Relaxed structures from a DFT study of interstitial H near the interface of Al2O3 on GaN(0001)

They can include metastable forms and reference structures, such as a clean host or a free molecule. Learned potentials proposed many of the starting structures, and made any amorphous part.

A periodic cell (Al52Ga75H5N75O79, charge -1), relaxed in r2SCAN:
286
Lattice="11.4785 0 0 -0.4415 11.47 0 -0.3313 -0.3754 23.6772" pbc="T T T"
N 0.788 10.091 0.038
N 8.718 2.474 0.121
N 2.558 4.011 0.097
N 10.979 4.776 0.136
N 4.673 6.315 0.087
N 6.543 0.147 0.239
N 0.333 1.691 0.202
N 6.949 8.51 0.163
N 3.897 9.38 0.192
N 1.658 7.066 0.261
N 10.047 7.843 0.291
N 9.146 10.885 0.295
Ga 5.157 1.465 0.64
Ga 2.163 2.21 0.706
Ga 7.282 3.817 0.694
Ga 2.537 10.634 0.745
Ga 10.455 3.008 0.776
Ga 4.424 4.497 0.762
Ga 1.249 5.233 0.812
Ga 9.596 6.006 0.786
Ga 6.522 6.628 0.784
Ga 3.46 7.584 0.799
Ga 0.332 8.364 0.839
Ga 5.675 9.799 0.832
Ga 10.958 11.339 0.8
Ga 8.294 0.747 0.855
Ga 8.661 9.066 0.886
H 6.1 4.965 1.383
N 5.188 1.45 2.649
N 2.11 2.195 2.68
N 10.512 2.963 2.732
N 7.442 3.688 2.736
N 9.607 6.011 2.747
N 3.436 7.561 2.749
N 2.541 10.623 2.713
N 10.955 11.37 2.746
N 8.295 0.68 2.787
N 4.27 4.478 2.755
N 1.22 5.262 2.756
N 6.538 6.822 2.776
N 0.353 8.329 2.776
N 8.726 9.088 2.813
N 5.647 9.86 2.771
Ga 3.44 0.94 3.336
Ga 5.65 3.227 3.328
Ga 6.507 0.192 3.36
Ga 0.359 1.691 3.36
Ga 8.748 2.463 3.396
Ga 2.534 3.97 3.374
Ga 10.934 4.746 3.385
Ga 7.829 5.49 3.358
Ga 4.768 6.265 3.352
Ga 1.676 7.04 3.391
Ga 10.054 7.795 3.387
Ga 6.958 8.579 3.419
Ga 3.87 9.352 3.366
Ga 0.797 10.11 3.403
Ga 9.182 10.875 3.397
N 6.518 0.18 5.319
N 3.427 0.932 5.304
N 0.35 1.684 5.325
N 5.643 3.219 5.303
N 2.53 3.975 5.34
N 10.939 4.742 5.347
N 7.849 5.512 5.324
N 4.756 6.287 5.32
N 1.663 7.036 5.346
N 10.062 7.8 5.344
N 3.866 9.351 5.325
N 8.751 2.454 5.357
N 6.968 8.592 5.368
N 0.785 10.1 5.351
N 9.188 10.873 5.352
Ga 5.187 1.446 5.948
Ga 7.409 3.729 5.949
Ga 4.312 4.494 5.922
Ga 6.529 6.792 5.946
Ga 11.391 -0.09 5.994
Ga 8.289 0.669 5.968
Ga 2.105 2.192 5.978
Ga 10.515 2.955 5.988
Ga 1.22 5.255 5.99
Ga 9.608 6.016 5.968
Ga 3.432 7.561 5.951
Ga 0.344 8.314 5.985
Ga 8.748 9.085 5.978
Ga 5.632 9.869 5.96
Ga 2.547 10.625 5.971
N 8.291 0.659 7.924
N 5.173 1.444 7.9
N 2.096 2.191 7.944
N 7.414 3.732 7.908
N 4.311 4.505 7.874
N 9.607 6.014 7.923
N 6.539 6.808 7.899
N 3.424 7.569 7.905
N 0.346 8.306 7.944
N 8.766 9.083 7.932
N 5.629 9.877 7.912
N 2.532 10.624 7.925
N -0.075 -0.102 7.954
N 10.521 2.945 7.953
N 1.214 5.255 7.968
Ga 8.736 2.444 8.542
Ga 5.633 3.229 8.503
Ga 2.57 3.972 8.542
Ga 4.767 6.294 8.487
Ga 6.976 8.611 8.513
Ga 3.862 9.358 8.54
Ga 6.509 0.197 8.558
Ga 3.423 0.925 8.585
Ga 0.35 1.661 8.634
Ga 10.902 4.742 8.583
Ga 7.84 5.521 8.556
Ga 1.675 7.05 8.576
Ga 10.066 7.78 8.587
Ga 0.79 10.077 8.611
Ga 9.194 10.872 8.58
N 5.628 3.25 10.433
N 4.778 6.316 10.414
N 6.986 8.662 10.448
N 6.485 0.245 10.506
N 3.397 0.921 10.543
N 8.736 2.446 10.484
N 2.598 3.97 10.507
N 7.812 5.529 10.523
N 10.069 7.747 10.543
N 3.851 9.371 10.483
N 9.216 10.881 10.528
N 0.344 1.63 10.633
N 10.872 4.738 10.56
N 1.695 7.024 10.563
N 0.801 10.013 10.578
Ga 1.222 5.211 11.003
Ga 10.471 2.922 11.144
Ga 7.388 3.715 11.051
Ga 4.374 4.553 11.07
Ga 6.509 6.865 11.069
Ga 3.487 7.583 11.085
Ga 8.771 9.104 11.09
Ga 5.63 9.919 11.062
Ga 8.278 0.662 11.178
Ga 5.146 1.517 11.17
Ga 2.122 2.209 11.208
Ga 2.537 10.608 11.209
Ga 9.532 6.015 11.278
Ga 0.337 8.233 11.255
Ga -0.513 11.264 11.296
H 8.31 0.602 12.711
O 1.097 5.026 12.835
O 6.579 7.383 12.834
O 4.794 1.93 12.946
O 7.309 3.369 12.876
O 4.76 4.773 12.919
O 3.878 7.509 12.888
O 9.069 8.958 12.92
O 5.333 9.999 12.879
O 1.835 2.455 13.047
O 10.387 3 13.082
O 9.028 6.127 13.137
O -0.252 10.698 13.088
O 2.553 10.836 13.094
O 0.222 7.85 13.165
Al 8.137 7.67 13.665
Al 5.596 3.305 13.75
Al 0.501 3.589 13.792
Al 5.293 8.384 13.808
Al 8.718 2.903 13.886
Al 4.023 6.068 13.916
Al 0.831 6.374 13.938
Al 4.164 10.898 13.941
Al 10.563 9.198 14.07
Al 1.124 11.143 14.301
Al 2.833 2.404 14.537
O 8.636 1.327 14.742
O -0.296 5.227 14.823
O 2.423 6.196 14.755
Al 9.333 5.734 14.92
O 6.96 8.621 14.852
O 5.521 0.475 15.019
O 4.116 3.589 15.006
O 4.248 9.421 14.972
O 0.399 0.794 15.144
O 5.078 6.858 15.057
O 9.644 7.626 15.099
O 3.03 0.749 15.224
O 6.644 2.979 15.231
O 8.968 4.015 15.184
O 0.701 9.633 15.23
O 9.43 10.244 15.209
Al 10.13 0.5 15.354
O 1.349 3.15 15.361
Al 7.013 1.174 15.598
O 7.518 5.939 15.65
Al 7.952 9.64 15.945
Al 6.494 7.317 16.129
Al 7.454 4.22 16.3
Al 4.487 0.846 16.513
Al 2.416 6.495 16.503
Al 0.609 1.963 16.624
Al -0.167 5.056 16.631
O 7.245 11.094 16.56
Al 4.345 3.96 16.74
Al 4.063 9.159 16.664
O 10.31 1.428 16.827
O 2.574 8.222 16.829
O 9.722 5.826 16.945
O 0.741 6.488 16.891
Al 0.968 9.111 16.889
Al 9.617 7.611 17.026
O 7.963 8.268 17.077
O 6.143 1.442 17.213
O 3.808 2.369 17.302
O 5.318 8.052 17.346
O 5.922 4.524 17.385
O 3.235 5.227 17.403
O 10.759 8.91 17.43
O -0.044 3.537 17.494
O 3.973 10.754 17.455
O 8.507 3.816 17.77
Al 9.574 2.46 18.022
Al 7.147 0.374 18.087
O 1.478 1.363 18.08
O 1.544 9.854 18.468
Al 9.064 5.359 18.69
O 8.501 1.191 18.753
Al 3.323 2.335 19.012
O 9.698 7.227 18.986
Al 5.065 7.687 19.07
Al 10.257 9.305 19.12
Al 1.52 -0.019 19.193
Al 5.897 4.649 19.23
O 2.123 3.682 19.291
O 8.666 10.122 19.35
O 5.898 10.803 19.256
O -0.643 11.018 19.311
Al 0.311 3.474 19.384
O 10.722 4.972 19.412
Al 2.914 5.321 19.362
O 4.638 6.019 19.422
O 1.67 6.653 19.446
O 3.734 8.822 19.403
Al 4.082 10.657 19.36
O 10.573 2.195 19.501
O 3.379 0.596 19.574
Al 9.857 0.506 19.69
O 4.814 3.273 19.673
O 7.549 5.22 19.696
Al 1.935 8.454 19.651
Al -0.198 6.669 19.813
O 6.5 8.1 19.921
Al 7.102 9.693 19.878
O 0.105 8.503 20.078
O 1.566 -0.281 21.128
O 6.761 2.101 21.277
O 0.547 3.641 21.301
O 3.033 5.124 21.264
O 3.962 10.632 21.318
O 9.321 0.629 21.42
O 3.353 2.279 21.487
O 8.993 3.848 21.549
O 5.813 4.789 21.499
O 2.034 8.658 21.469
Al 5.257 2.924 21.553
Al 7.63 5.144 21.646
O 10.777 6.313 21.551
O 7.23 9.762 21.645
Al 3.14 0.461 21.679
O 8.03 6.952 21.688
O 4.824 7.671 21.705
O 10.022 9.272 21.738
Al 0.466 9.597 21.769
Al 8.347 2.147 21.911
Al 2.238 3.649 21.896
Al 10.617 4.513 21.939
Al 4.462 5.915 21.932
Al 6.628 8.066 21.907
Al 3.659 9.016 22.019
Al 9.628 7.531 22.144
Al 8.755 10.481 22.156
H 6.259 -0.261 22.896
H -0.021 1.294 22.858
H 1.325 6.709 22.918
N 5.24 2.789 23.541
N 3.073 0.509 23.645
N 7.617 5.138 23.625

A periodic cell (Al52Ga75H5N75O79, charge -1), relaxed in r2SCAN:
286
Lattice="11.4785 0 0 -0.4415 11.47 0 -0.3313 -0.3754 23.6772" pbc="T T T"
N 7.866 5.477 0.04
N 0.818 10.089 0.04
N 6.479 0.254 0.123
N 8.731 2.431 0.126
N 2.518 4.02 0.09
N 10.947 4.796 0.143
N 6.941 8.464 0.072
N 0.344 1.719 0.201
N 4.727 6.272 0.174
N 3.948 9.386 0.215
N 9.246 10.93 0.226
N 1.682 7.079 0.271
N 10.017 7.865 0.313
Ga 5.141 1.511 0.662
Ga 2.153 2.21 0.713
Ga 7.36 3.721 0.678
Ga 10.453 3.007 0.779
Ga 4.301 4.487 0.761
Ga 1.217 5.259 0.814
Ga 9.565 6.032 0.811
Ga 6.55 6.731 0.757
Ga 3.49 7.606 0.831
Ga 0.319 8.37 0.842
Ga 5.796 9.876 0.84
Ga 2.57 10.627 0.753
Ga 10.999 11.356 0.787
Ga 8.269 0.638 0.85
Ga 8.589 9.177 0.91
H 7.374 10.345 1.471
N 5.182 1.447 2.662
N 2.109 2.209 2.685
N 10.502 2.979 2.733
N 7.39 3.742 2.684
N 4.303 4.496 2.725
N 6.527 6.796 2.73
N 2.523 10.629 2.721
N 10.949 11.381 2.741
N 8.289 0.731 2.807
N 1.224 5.266 2.757
N 9.611 6.012 2.765
N 3.426 7.561 2.77
N 0.357 8.332 2.782
N 5.585 9.845 2.818
N 8.752 9.063 2.86
Ga 3.432 0.938 3.343
Ga 5.639 3.217 3.333
Ga 6.508 0.175 3.361
Ga 0.346 1.699 3.361
Ga 8.723 2.501 3.378
Ga 2.546 3.981 3.367
Ga 10.938 4.75 3.391
Ga 7.834 5.511 3.361
Ga 4.763 6.284 3.36
Ga 1.67 7.046 3.4
Ga 10.067 7.795 3.406
Ga 6.95 8.589 3.402
Ga 3.84 9.356 3.393
Ga 0.781 10.118 3.405
Ga 9.164 10.884 3.39
N 6.511 0.186 5.326
N 3.419 0.937 5.311
N 0.343 1.694 5.326
N 8.737 2.48 5.345
N 5.638 3.226 5.301
N 2.536 3.985 5.331
N 7.843 5.52 5.322
N 4.755 6.292 5.321
N 10.939 4.748 5.352
N 1.659 7.04 5.354
N 10.066 7.8 5.366
N 6.959 8.589 5.36
N 3.846 9.354 5.353
N 0.775 10.107 5.356
N 9.179 10.885 5.354
Ga 5.182 1.448 5.95
Ga 4.312 4.501 5.928
Ga 11.381 -0.083 5.994
Ga 8.282 0.685 5.959
Ga 2.099 2.201 5.976
Ga 10.505 2.963 5.985
Ga 7.401 3.742 5.957
Ga 1.219 5.26 5.993
Ga 9.606 6.021 5.974
Ga 6.526 6.799 5.954
Ga 3.425 7.565 5.962
Ga 0.342 8.32 5.996
Ga 8.742 9.091 5.969
Ga 5.624 9.871 5.955
Ga 2.533 10.632 5.983
N 8.286 0.67 7.921
N 5.168 1.452 7.902
N 2.091 2.2 7.943
N 7.407 3.74 7.913
N 4.309 4.511 7.878
N 9.602 6.018 7.929
N 6.536 6.813 7.904
N 3.42 7.571 7.914
N 8.761 9.09 7.929
N 5.625 9.883 7.912
N 2.525 10.631 7.935
N -0.08 -0.096 7.956
N 10.514 2.951 7.951
N 1.211 5.259 7.97
N 0.344 8.312 7.954
Ga 8.731 2.451 8.544
Ga 5.628 3.233 8.509
Ga 2.567 3.978 8.544
Ga 4.764 6.3 8.493
Ga 6.972 8.619 8.515
Ga 3.858 9.364 8.541
Ga 6.505 0.203 8.556
Ga 3.418 0.932 8.587
Ga 0.343 1.668 8.631
Ga 10.899 4.747 8.585
Ga 7.837 5.528 8.563
Ga 1.672 7.055 8.583
Ga 10.06 7.788 8.587
Ga 0.783 10.084 8.618
Ga 9.187 10.879 8.578
N 5.625 3.255 10.438
N 4.776 6.321 10.418
N 6.48 0.252 10.509
N 3.394 0.926 10.545
N 8.735 2.453 10.486
N 2.596 3.976 10.509
N 7.809 5.534 10.528
N 10.065 7.753 10.545
N 6.983 8.668 10.451
N 3.848 9.376 10.485
N 9.211 10.887 10.529
N 0.34 1.635 10.631
N 10.871 4.744 10.564
N 1.693 7.029 10.57
N 0.796 10.019 10.584
Ga 1.22 5.216 11.008
Ga 10.47 2.927 11.146
Ga 7.387 3.72 11.052
Ga 4.372 4.559 11.073
Ga 6.506 6.872 11.073
Ga 3.485 7.589 11.09
Ga 8.768 9.11 11.093
Ga 5.626 9.925 11.065
Ga 8.274 0.669 11.18
Ga 5.139 1.523 11.175
Ga 2.117 2.213 11.202
Ga 2.533 10.611 11.209
Ga 9.53 6.021 11.28
Ga 0.334 8.238 11.257
Ga -0.517 11.27 11.3
H 8.304 0.611 12.714
O 1.101 5.03 12.841
O 6.58 7.389 12.838
O 7.311 3.371 12.877
O 4.768 4.785 12.918
O 3.877 7.516 12.893
O 9.07 8.965 12.924
O 5.329 10.003 12.882
O 4.774 1.95 12.951
O 1.834 2.454 13.04
O 10.393 3.004 13.086
O 9.032 6.135 13.141
O -0.254 10.706 13.096
O 2.553 10.833 13.094
O 0.222 7.854 13.167
Al 5.601 3.316 13.749
Al 8.137 7.675 13.666
Al 0.512 3.589 13.794
Al 5.293 8.39 13.812
Al 8.723 2.908 13.888
Al 4.025 6.074 13.919
Al 0.835 6.38 13.942
Al 4.159 10.899 13.948
Al 10.565 9.2 14.076
Al 1.129 11.138 14.305
Al 2.855 2.399 14.512
O 8.652 1.334 14.749
O -0.289 5.235 14.833
O 2.426 6.203 14.761
Al 9.339 5.743 14.923
O 6.964 8.627 14.854
O 5.535 0.479 15.01
O 4.122 3.6 14.996
O 4.251 9.427 14.982
O 5.081 6.862 15.062
O 9.649 7.634 15.105
O 3.05 0.744 15.214
O 0.419 0.789 15.164
O 6.652 2.981 15.226
O 8.972 4.024 15.183
O 0.708 9.628 15.234
O 9.438 10.252 15.216
Al 10.146 0.507 15.362
O 1.371 3.144 15.353
Al 7.024 1.178 15.594
O 7.524 5.947 15.65
Al 7.959 9.644 15.946
Al 6.499 7.324 16.13
Al 7.457 4.227 16.292
Al 4.5 0.849 16.505
Al 2.418 6.503 16.51
Al 0.63 1.98 16.63
Al -0.161 5.08 16.641
O 7.248 11.096 16.557
Al 4.339 3.969 16.727
Al 4.07 9.167 16.676
O 10.328 1.453 16.829
O 2.585 8.226 16.84
O 0.739 6.52 16.893
Al 0.972 9.107 16.896
O 9.724 5.837 16.955
Al 9.622 7.622 17.035
O 7.967 8.273 17.081
O 6.149 1.446 17.209
O 3.813 2.374 17.284
O 5.327 8.058 17.349
O 5.919 4.525 17.367
O 3.22 5.217 17.403
O 10.761 8.921 17.44
O -0.007 3.562 17.499
O 3.982 10.767 17.461
O 8.508 3.83 17.766
Al 9.566 2.472 18.017
Al 7.146 0.371 18.082
O 1.504 1.386 18.101
O 1.557 9.866 18.47
O 8.497 1.201 18.739
Al 9.057 5.37 18.701
Al 3.307 2.331 18.98
O 9.697 7.233 18.998
Al 5.066 7.681 19.07
Al 10.269 9.309 19.136
Al 1.53 -0.015 19.206
Al 5.89 4.644 19.204
O 2.129 3.681 19.336
O 8.674 10.133 19.328
O 5.907 10.802 19.259
O -0.633 11.029 19.315
Al 0.307 3.486 19.389
O 10.713 4.978 19.427
Al 2.928 5.321 19.379
O 4.644 6.012 19.398
O 3.744 8.826 19.392
Al 4.088 10.662 19.369
O 10.569 2.208 19.491
O 1.682 6.645 19.456
O 3.391 0.615 19.595
Al 9.858 0.516 19.668
O 4.801 3.281 19.672
O 7.534 5.2 19.7
Al 1.952 8.452 19.654
Al -0.193 6.676 19.826
O 6.507 8.091 19.919
Al 7.117 9.688 19.867
O 0.133 8.501 20.063
O 1.579 -0.277 21.135
O 6.73 2.121 21.34
O 0.533 3.642 21.311
O 3.045 5.133 21.299
O 3.965 10.627 21.317
O 9.308 0.638 21.385
O 3.392 2.294 21.55
O 5.799 4.794 21.526
O 2.053 8.659 21.473
Al 5.234 2.961 21.574
O 8.972 3.853 21.582
O 10.786 6.322 21.564
O 7.268 9.736 21.628
Al 3.155 0.464 21.691
Al 7.607 5.122 21.662
O 8.044 6.9 21.692
O 4.804 7.644 21.694
O 10.043 9.253 21.7
Al 0.487 9.592 21.777
Al 8.341 2.128 21.921
Al 2.228 3.652 21.884
Al 10.605 4.526 21.947
Al 6.637 8.038 21.865
Al 4.465 5.91 21.997
Al 3.676 9.015 22.047
Al 8.79 10.481 22.117
Al 9.623 7.53 22.167
H 6.154 -0.111 22.781
H -0.013 1.318 22.857
H 1.346 6.729 22.928
N 5.245 2.897 23.65
N 3.071 0.526 23.656

A periodic cell (Al52Ga75H5N75O79, net moment 1 μB), relaxed in r2SCAN:
286
Lattice="11.4785 0 0 -0.4415 11.47 0 -0.3313 -0.3754 23.6772" pbc="T T T"
N 2.508 4.03 0.048
N 7.865 5.504 0.036
N 0.793 10.089 0.033
N 8.748 2.458 0.106
N 10.951 4.79 0.123
N 6.541 0.176 0.234
N 0.347 1.692 0.194
N 4.752 6.261 0.169
N 6.966 8.557 0.15
N 3.911 9.361 0.188
N 1.686 7.07 0.251
N 10.047 7.836 0.29
N 9.159 10.893 0.282
Ga 5.154 1.491 0.659
Ga 2.179 2.203 0.694
Ga 7.368 3.744 0.67
Ga 4.311 4.458 0.741
Ga 2.546 10.621 0.737
Ga 10.482 3.01 0.769
Ga 1.222 5.252 0.795
Ga 9.577 6.008 0.803
Ga 6.558 6.752 0.772
Ga 3.485 7.571 0.819
Ga 0.343 8.362 0.833
Ga 5.672 9.83 0.828
Ga 10.972 11.342 0.796
Ga 8.303 0.736 0.851
Ga 8.687 9.087 0.884
H 3.911 2.688 1.512
N 5.205 1.429 2.687
N 2.098 2.2 2.692
N 10.501 2.975 2.721
N 7.398 3.731 2.671
N 4.315 4.508 2.73
N 1.23 5.266 2.74
N 6.537 6.79 2.732
N 2.544 10.625 2.705
N 10.957 11.374 2.739
N 8.297 0.693 2.778
N 9.616 6.017 2.753
N 3.44 7.568 2.756
N 0.358 8.333 2.768
N 8.728 9.092 2.807
N 5.655 9.852 2.764
Ga 5.648 3.218 3.342
Ga 6.526 0.174 3.378
Ga 3.434 0.934 3.351
Ga 0.343 1.696 3.366
Ga 8.728 2.487 3.371
Ga 2.548 3.982 3.367
Ga 10.945 4.751 3.386
Ga 7.844 5.5 3.361
Ga 4.77 6.288 3.365
Ga 1.676 7.046 3.393
Ga 10.063 7.804 3.391
Ga 6.963 8.568 3.407
Ga 3.873 9.362 3.372
Ga 0.8 10.114 3.402
Ga 9.185 10.883 3.399
N 6.526 0.178 5.325
N 3.427 0.935 5.308
N 0.347 1.691 5.323
N 8.743 2.47 5.328
N 5.648 3.224 5.3
N 2.542 3.984 5.324
N 10.946 4.748 5.341
N 7.852 5.515 5.313
N 4.764 6.293 5.317
N 1.667 7.042 5.341
N 10.066 7.806 5.341
N 6.971 8.586 5.349
N 3.87 9.357 5.323
N 0.788 10.105 5.346
N 9.189 10.88 5.347
Ga 4.319 4.501 5.928
Ga -0.084 -0.087 5.996
Ga 8.295 0.68 5.967
Ga 5.191 1.446 5.951
Ga 2.106 2.2 5.976
Ga 10.511 2.963 5.982
Ga 7.411 3.737 5.957
Ga 1.227 5.26 5.99
Ga 9.614 6.023 5.967
Ga 6.536 6.794 5.954
Ga 3.435 7.568 5.954
Ga 0.348 8.32 5.988
Ga 8.75 9.091 5.976
Ga 5.638 9.867 5.964
Ga 2.548 10.628 5.978
N 8.297 0.668 7.919
N 5.178 1.449 7.897
N 2.099 2.198 7.936
N 10.521 2.951 7.943
N 7.418 3.738 7.906
N 4.317 4.51 7.872
N 9.611 6.019 7.917
N 6.546 6.812 7.897
N 3.429 7.573 7.902
N 0.35 8.311 7.941
N 8.769 9.089 7.926
N 5.635 9.88 7.909
N 2.536 10.627 7.925
N -0.071 -0.098 7.95
N 1.22 5.259 7.961
Ga 8.741 2.45 8.546
Ga 5.637 3.232 8.507
Ga 2.575 3.977 8.542
Ga 4.772 6.3 8.489
Ga 6.982 8.615 8.518
Ga 3.867 9.362 8.542
Ga 6.515 0.202 8.558
Ga 3.426 0.93 8.583
Ga 0.352 1.667 8.629
Ga 10.907 4.747 8.581
Ga 7.847 5.527 8.56
Ga 1.68 7.055 8.576
Ga 10.069 7.786 8.586
Ga 0.793 10.081 8.614
Ga 9.198 10.878 8.581
N 5.634 3.253 10.433
N 4.784 6.321 10.411
N 6.992 8.667 10.449
N 6.489 0.252 10.506
N 3.402 0.924 10.538
N 8.743 2.451 10.483
N 2.604 3.975 10.502
N 7.818 5.533 10.522
N 10.073 7.752 10.54
N 3.857 9.376 10.48
N 9.22 10.887 10.527
N 0.348 1.634 10.624
N 10.879 4.743 10.555
N 1.701 7.029 10.56
N 0.804 10.018 10.578
Ga 7.395 3.719 11.05
Ga 1.228 5.215 11.002
Ga 10.479 2.927 11.143
Ga 4.38 4.558 11.068
Ga 6.514 6.869 11.07
Ga 3.493 7.588 11.086
Ga 8.777 9.11 11.092
Ga 5.636 9.924 11.061
Ga 8.283 0.668 11.18
Ga 5.146 1.522 11.172
Ga 2.126 2.212 11.197
Ga 2.541 10.611 11.206
Ga 9.539 6.02 11.274
Ga 0.343 8.237 11.252
Ga -0.507 11.271 11.298
H 8.314 0.61 12.713
O 1.108 5.03 12.834
O 6.588 7.388 12.834
O 4.78 1.947 12.948
O 7.32 3.368 12.873
O 4.78 4.784 12.911
O 3.887 7.513 12.887
O 9.079 8.966 12.921
O 5.339 10.004 12.876
O 1.84 2.452 13.034
O 10.402 3.004 13.081
O 9.039 6.133 13.133
O -0.245 10.712 13.094
O 2.56 10.835 13.089
O 0.229 7.855 13.16
Al 5.609 3.316 13.742
Al 8.146 7.675 13.661
Al 0.521 3.589 13.787
Al 5.3 8.39 13.804
Al 8.734 2.906 13.883
Al 4.036 6.071 13.913
Al 0.844 6.381 13.934
Al 4.169 10.903 13.938
Al 10.575 9.204 14.069
Al 1.138 11.138 14.305
Al 2.863 2.399 14.504
O 8.66 1.335 14.749
O -0.281 5.237 14.828
O 2.435 6.2 14.754
O 6.97 8.627 14.85
Al 9.348 5.739 14.911
O 5.544 0.476 15.007
O 4.127 3.605 14.99
O 4.257 9.428 14.97
O 5.086 6.863 15.062
O 9.652 7.629 15.099
O 3.058 0.745 15.21
O 0.43 0.784 15.178
O 6.655 2.982 15.224
O 8.979 4.023 15.18
O 0.717 9.622 15.228
O 9.448 10.252 15.216
O 1.377 3.144 15.346
Al 10.155 0.509 15.366
Al 7.031 1.18 15.588
O 7.534 5.949 15.65
Al 7.965 9.647 15.938
Al 6.506 7.325 16.123
Al 7.463 4.228 16.283
Al 4.506 0.848 16.495
Al 2.431 6.503 16.499
Al 0.639 1.989 16.628
Al -0.146 5.087 16.632
O 7.257 11.099 16.556
Al 4.343 3.969 16.719
Al 4.08 9.168 16.66
O 10.333 1.467 16.829
O 2.601 8.224 16.841
O 0.749 6.534 16.881
Al 0.979 9.086 16.883
O 9.736 5.834 16.958
Al 9.623 7.619 17.016
O 7.973 8.279 17.08
O 6.152 1.448 17.204
O 3.816 2.374 17.275
O 5.337 8.065 17.347
O 5.922 4.532 17.361
O 3.223 5.217 17.408
O 10.767 8.911 17.431
O 0.024 3.576 17.501
O 3.983 10.762 17.458
O 8.505 3.828 17.768
Al 9.549 2.46 18.023
Al 7.144 0.37 18.075
O 1.516 1.401 18.116
O 1.557 9.855 18.466
Al 9.062 5.369 18.691
O 8.494 1.188 18.754
Al 3.296 2.322 18.962
O 9.697 7.234 19.001
Al 5.075 7.684 19.059
Al 10.268 9.309 19.113
Al 1.531 -0.021 19.196
Al 5.893 4.646 19.19
O 5.907 10.799 19.251
O -0.633 11.028 19.294
Al 0.309 3.48 19.376
O 2.138 3.683 19.356
O 10.707 4.971 19.438
Al 2.929 5.329 19.367
O 4.649 6.018 19.407
O 3.747 8.815 19.418
O 8.68 10.127 19.358
Al 4.093 10.655 19.357
O 10.561 2.207 19.491
O 1.671 6.648 19.451
O 3.397 0.606 19.597
Al 1.944 8.452 19.648
Al 9.863 0.507 19.676
O 4.811 3.276 19.661
O 7.536 5.216 19.698
Al -0.197 6.675 19.816
O 6.498 8.1 19.939
Al 7.112 9.693 19.869
O 0.114 8.511 20.078
O 1.578 -0.282 21.122
O 6.739 2.087 21.324
O 0.528 3.629 21.298
O 3.047 5.148 21.292
O 3.982 10.62 21.316
O 9.328 0.634 21.41
O 3.405 2.29 21.544
Al 5.245 2.942 21.534
O 5.808 4.779 21.52
O 2.041 8.652 21.47
O 8.962 3.862 21.576
Al 7.603 5.137 21.643
O 10.783 6.322 21.556
O 7.24 9.765 21.639
Al 3.165 0.456 21.658
O 8.022 6.926 21.724
O 4.831 7.643 21.744
O 10.025 9.266 21.739
Al 2.232 3.651 21.841
Al 0.476 9.594 21.761
Al 8.35 2.137 21.894
Al 10.606 4.523 21.918
Al 6.631 8.073 21.889
Al 4.479 5.897 21.984
Al 3.666 9.005 22.011
Al 9.629 7.53 22.142
Al 8.765 10.483 22.141
H -0.004 1.297 22.85
H 6.246 -0.23 22.89
H 1.354 6.721 22.908
N 3.089 0.486 23.618
N 5.291 2.874 23.613
